Relaxed structures: Cmcm CsCuO(110) on Fm-3m Na2S(110)

4 cells of CsCuO(110) on 4 of Na2S(110), with [1-12] along [1-1-2]; the film is strained by +3.2% and −1.4% in the plane and −0.2% along its normal. The learned potential PET-MAD placed the film on the substrate, for up to three pairs of terminations. DFT then relaxed up to 6 Å on each side of the interface, with the rest of the substrate held and the rest of the film rigid, and the same atoms of each slab alone.

The interface (40 Cs, 40 Cu, 64 Na, 40 O and 32 S atoms), relaxed in r2SCAN+rVV10:
216
Lattice="4.5791 6.4759 0 -13.7374 6.4759 0 0 0 56" pbc="T T F"
Na 0.003 1.747 6.697
S -6.864 3.237 6.726
S -2.285 3.237 6.726
Na -9.154 4.723 6.704
Na -4.575 4.723 6.704
Na 0.004 4.723 6.704
Na -9.155 8.223 6.697
Na -4.576 8.223 6.697
Na 0.003 8.223 6.697
S -11.443 9.713 6.726
S -6.864 9.713 6.726
Na -9.154 11.199 6.704
S 0 0.001 8.878
S -9.159 6.477 8.878
S -4.579 6.477 8.878
S 0 6.477 8.878
Na -2.289 1.627 8.958
Na -6.869 4.849 8.956
Na -2.29 4.849 8.956
Na 2.289 4.849 8.956
Na -11.447 8.103 8.958
Na -6.868 8.103 8.958
Na -2.289 8.103 8.958
Na -6.869 11.325 8.956
Na 0 1.619 11.227
S -6.869 3.238 11.227
S -2.29 3.238 11.227
S 2.29 3.238 11.227
Na -9.158 4.857 11.227
Na -4.579 4.857 11.227
Na 0 4.857 11.227
Na -9.158 8.095 11.227
Na -4.579 8.095 11.227
Na 0 8.095 11.227
S -6.869 9.714 11.227
Na -9.158 11.333 11.227
S 0 0 13.516
Na -2.29 1.619 13.516
Na -6.869 4.857 13.516
Na -2.29 4.857 13.516
Na 2.29 4.857 13.516
S -9.158 6.476 13.516
S -4.579 6.476 13.516
S 0 6.476 13.516
Na -11.448 8.095 13.516
Na -6.869 8.095 13.516
Na -2.29 8.095 13.516
Na -6.869 11.333 13.516
Na 0 1.619 15.806
S -6.869 3.238 15.806
S -2.29 3.238 15.806
S 2.29 3.238 15.806
Na -9.158 4.857 15.806
Na -4.579 4.857 15.806
Na 0 4.857 15.806
Na -9.158 8.095 15.806
Na -4.579 8.095 15.806
Na 0 8.095 15.806
S -6.869 9.714 15.806
Na -9.158 11.333 15.806
S 0 0 18.095
Na -2.29 1.619 18.095
Na -6.869 4.857 18.095
Na -2.29 4.857 18.095
Na 2.29 4.857 18.095
S -9.158 6.476 18.095
S -4.579 6.476 18.095
S 0 6.476 18.095
Na -11.448 8.095 18.095
Na -6.869 8.095 18.095
Na -2.29 8.095 18.095
Na -6.869 11.333 18.095
Na -0.011 1.692 20.297
Na -9.252 8.13 20.313
Na -4.566 8.108 20.318
Na 0.089 8.133 20.347
Na -9.149 11.367 20.309
S -2.278 3.226 20.371
S 2.269 3.331 20.419
Na -9.034 4.859 20.417
S -6.881 9.684 20.351
S -2.275 9.697 20.362
Na -0.175 4.937 20.539
Na -4.552 4.825 20.637
Na -6.928 7.662 22.158
Na -2.311 7.813 22.208
Na 2.371 5.208 22.429
Na -6.895 11.435 22.386
S -13.658 6.568 22.514
Na -11.438 8.09 22.523
S -9.282 6.503 22.603
Na -2.144 1.737 22.69
S -4.615 6.499 22.788
S 0.072 6.628 22.756
Na -7.374 4.995 23.797
Na -2.326 5.806 24.223
Cs -4.95 2.646 25.359
Cs 0.65 4.226 25.526
Cs -12.043 6.034 25.619
Cs -6.159 7.885 25.565
O -7.234 4.681 26.021
O -1.591 6.203 26.32
O -0.42 1.476 26.595
O -8.353 9.639 26.567
Cu -8.579 5.641 26.818
Cu -3.409 9.717 26.843
Cu -2.468 4.783 27.03
Cu -2.901 7.256 27.007
Cu -1.868 2.396 27.125
Cu 3.282 6.456 27.121
Cu -9.145 8.098 27.097
Cu -9.834 10.514 27.101
O -9.912 6.547 27.648
O -3.324 3.333 27.699
O 2.429 4.943 27.673
O -4.197 8.311 27.686
Cs -5.458 5.304 28.621
Cs 0.279 6.899 28.686
Cs -12.19 8.536 28.705
Cs -6.393 10.27 28.669
Cs -2.228 3.499 30.545
Cs 3.496 5.118 30.545
Cs -9.097 6.737 30.545
Cs -3.373 8.356 30.545
O -4.414 5.425 31.493
O 1.31 7.044 31.493
O -11.282 8.663 31.493
O -5.558 10.282 31.493
Cu 1.075 3.129 32.187
Cu -5.219 3.94 32.187
Cu 0.505 5.559 32.187
Cu -5.794 6.367 32.187
Cu -12.088 7.178 32.187
Cu -0.07 7.986 32.187
Cu -6.364 8.797 32.187
Cu -6.939 11.224 32.187
O -0.303 4.075 32.879
O -7.172 7.313 32.879
O -1.448 8.932 32.879
O -8.317 12.17 32.879
Cs -1.344 1.148 33.831
Cs -8.213 4.386 33.831
Cs -2.489 6.005 33.831
Cs -9.358 9.242 33.831
Cs -5.012 2.712 35.714
Cs 0.712 4.331 35.714
Cs -11.881 5.95 35.714
Cs -6.157 7.569 35.714
O -0.329 1.4 36.662
O -7.197 4.638 36.662
O -1.474 6.257 36.662
O -8.342 9.495 36.662
Cu -1.709 2.342 37.355
Cu -2.279 4.772 37.355
Cu -8.578 5.579 37.355
Cu 3.445 6.391 37.355
Cu -2.854 7.198 37.355
Cu -9.147 8.01 37.355
Cu -3.423 9.629 37.355
Cu -9.723 10.436 37.355
O -3.087 3.288 38.047
O 2.637 4.907 38.047
O -9.956 6.526 38.047
O -4.232 8.145 38.047
Cs -5.273 5.217 39
Cs 0.451 6.836 39
Cs -12.142 8.455 39
Cs -6.418 10.074 39
Cs -2.072 3.544 40.882
Cs 3.652 5.163 40.882
Cs -8.941 6.782 40.882
Cs -3.217 8.4 40.882
O -4.257 5.469 41.83
O 1.467 7.088 41.83
O -11.126 8.707 41.83
O -5.402 10.326 41.83
Cu 1.231 3.173 42.523
Cu -5.062 3.984 42.524
Cu 0.661 5.603 42.524
Cu -5.638 6.411 42.523
Cu -11.931 7.222 42.524
Cu 0.086 8.03 42.523
Cu -6.207 8.841 42.524
Cu -6.782 11.268 42.523
O -0.147 4.12 43.216
O -7.015 7.357 43.216
O -1.292 8.976 43.216
O -8.16 12.214 43.216
Cs -1.188 1.192 44.168
Cs -8.057 4.43 44.168
Cs -2.333 6.049 44.168
Cs -9.201 9.287 44.168
Cs -4.945 2.645 46.053
Cs 0.779 4.264 46.053
Cs -11.814 5.883 46.053
Cs -6.09 7.502 46.053
O -0.195 1.42 47.103
O -7.063 4.658 47.103
O -1.339 6.277 47.103
O -8.208 9.515 47.103
Cu -1.637 2.361 47.702
Cu -2.202 4.785 47.697
Cu -8.505 5.598 47.702
Cu 3.522 6.404 47.697
Cu -2.781 7.218 47.702
Cu -9.07 8.023 47.697
Cu -3.346 9.642 47.697
Cu -9.65 10.455 47.702
O -3.071 3.304 48.282
O 2.653 4.923 48.282
O -9.939 6.542 48.282
O -4.215 8.161 48.282
Cs -5.171 5.263 49.289
Cs 0.553 6.882 49.289
Cs -12.04 8.5 49.289
Cs -6.316 10.119 49.289

The strained slab of Cmcm CsCuO(110) alone (40 Cs, 40 Cu and 40 O atoms), relaxed in r2SCAN+rVV10:
120
Lattice="4.5791 6.4759 0 -13.7374 6.4759 0 0 0 38.4" pbc="T T F"
Cs -5.139 2.656 7.321
Cs 0.585 4.27 7.321
Cs -12.008 5.896 7.321
Cs -6.282 7.504 7.321
O -0.377 1.379 8.279
O -7.245 4.616 8.277
O -1.523 6.235 8.275
O -8.391 9.473 8.274
Cu -1.811 2.32 8.859
Cu -2.389 4.754 8.864
Cu -8.679 5.557 8.857
Cu 3.336 6.373 8.867
Cu -2.956 7.176 8.855
Cu -9.257 7.992 8.863
Cu -3.533 9.61 8.866
Cu -9.824 10.414 8.855
O -3.246 3.261 9.461
O 2.478 4.88 9.459
O -10.114 6.5 9.46
O -4.391 8.118 9.459
Cs -5.385 5.265 10.515
Cs 0.336 6.885 10.513
Cs -12.252 8.502 10.515
Cs -6.531 10.12 10.512
Cs -2.262 3.438 12.388
Cs 3.462 5.057 12.388
Cs -9.131 6.676 12.388
Cs -3.407 8.295 12.388
O -4.447 5.364 13.336
O 1.277 6.983 13.336
O -11.316 8.602 13.336
O -5.592 10.221 13.336
Cu 1.041 3.068 14.03
Cu -5.252 3.879 14.03
Cu 0.471 5.498 14.03
Cu -5.828 6.306 14.03
Cu -12.121 7.117 14.03
Cu -0.104 7.925 14.03
Cu -6.397 8.736 14.03
Cu -6.972 11.163 14.03
O -0.337 4.014 14.722
O -7.205 7.252 14.722
O -1.481 8.871 14.722
O -8.35 12.109 14.722
Cs -1.378 1.087 15.674
Cs -8.247 4.324 15.674
Cs -2.523 5.944 15.674
Cs -9.391 9.181 15.674
Cs -5.046 2.651 17.556
Cs 0.678 4.27 17.556
Cs -11.914 5.889 17.556
Cs -6.191 7.508 17.556
O -0.362 1.339 18.505
O -7.231 4.577 18.505
O -1.507 6.196 18.505
O -8.376 9.433 18.505
Cu -1.743 2.28 19.198
Cu -2.312 4.711 19.198
Cu -8.611 5.518 19.198
Cu 3.412 6.33 19.198
Cu -2.887 7.137 19.198
Cu -9.181 7.949 19.198
Cu -3.457 9.568 19.198
Cu -9.756 10.375 19.198
O -3.12 3.227 19.89
O 2.604 4.846 19.89
O -9.989 6.465 19.89
O -4.265 8.084 19.89
Cs -5.306 5.156 20.843
Cs 0.417 6.775 20.843
Cs -12.175 8.394 20.843
Cs -6.451 10.013 20.843
Cs -2.106 3.483 22.725
Cs -8.974 6.72 22.725
Cs -3.25 8.339 22.725
Cs -10.119 11.577 22.725
O -4.291 5.408 23.673
O 1.433 7.027 23.673
O -11.16 8.646 23.673
O -5.436 10.265 23.673
Cu 1.198 3.112 24.366
Cu -5.096 3.923 24.367
Cu 0.628 5.542 24.367
Cu -5.671 6.35 24.366
Cu -11.965 7.161 24.367
Cu 0.053 7.969 24.366
Cu -6.241 8.78 24.367
Cu -6.816 11.207 24.366
O -0.18 4.058 25.059
O -7.049 7.296 25.059
O -1.325 8.915 25.059
O -8.194 12.153 25.059
Cs -1.222 1.131 26.011
Cs -8.09 4.369 26.011
Cs -2.366 5.988 26.011
Cs -9.235 9.226 26.011
Cs -4.979 2.583 27.896
Cs 0.745 4.202 27.896
Cs -11.847 5.821 27.896
Cs -6.123 7.44 27.896
O -0.228 1.359 28.946
O -7.097 4.597 28.946
O -1.373 6.216 28.946
O -8.242 9.454 28.946
Cu -1.67 2.3 29.545
Cu -2.235 4.724 29.54
Cu -8.539 5.537 29.545
Cu 3.489 6.343 29.54
Cu -2.815 7.156 29.545
Cu -9.104 7.962 29.54
Cu -3.38 9.581 29.54
Cu -9.684 10.394 29.545
O -3.104 3.243 30.125
O 2.62 4.862 30.125
O -9.973 6.481 30.125
O -4.249 8.1 30.125
Cs -5.205 5.201 31.132
Cs 0.519 6.82 31.132
Cs -12.073 8.439 31.132
Cs -6.35 10.058 31.132
